Relaxed crystal structures

SrS3 (Aea2), relaxed in r2SCAN+rVV10:
{"group": "Aea2", "cell": {"a": 6.825, "b": 8.121, "c": 7.088}, "sites": [["Sr", "4a", 0, 0, 0], ["S", "4a", 0, 0, 0.4635], ["S", "8b", 0.1394, 0.1673, 0.6405]]}

BaSe3 (Aea2), relaxed in r2SCAN+rVV10:
{"group": "Aea2", "cell": {"a": 7.259, "b": 8.905, "c": 7.824}, "sites": [["Ba", "4a", 0, 0, 0], ["Se", "4a", 0, 0, 0.4705], ["Se", "8b", 0.145, 0.175, 0.6554]]}

BaS3 (Aea2), relaxed in r2SCAN+rVV10:
{"group": "Aea2", "cell": {"a": 6.95, "b": 8.625, "c": 7.422}, "sites": [["Ba", "4a", 0, 0, 0], ["S", "4a", 0, 0, 0.4691], ["S", "8b", 0.1279, 0.1644, 0.6352]]}

CaS3 (Aea2), relaxed in r2SCAN+rVV10:
{"group": "Aea2", "cell": {"a": 6.642, "b": 7.777, "c": 6.787}, "sites": [["Ca", "4a", 0, 0, 0], ["S", "4a", 0, 0, 0.4552], ["S", "8b", 0.1459, 0.1702, 0.6419]]}

SrSe3 (Pc), relaxed in r2SCAN+rVV10:
{"group": "Pc", "cell": {"a": 5.278, "b": 7.353, "c": 7.458, "beta": 128.67}, "sites": [["Sr", "2a", 0, 0.7411, 0], ["Se", "2a", 0.0122, 0.7087, 0.4638], ["Se", "2a", 0.3173, 0.9052, 0.7878], ["Se", "2a", 0.6067, 0.6035, 0.4905]]}
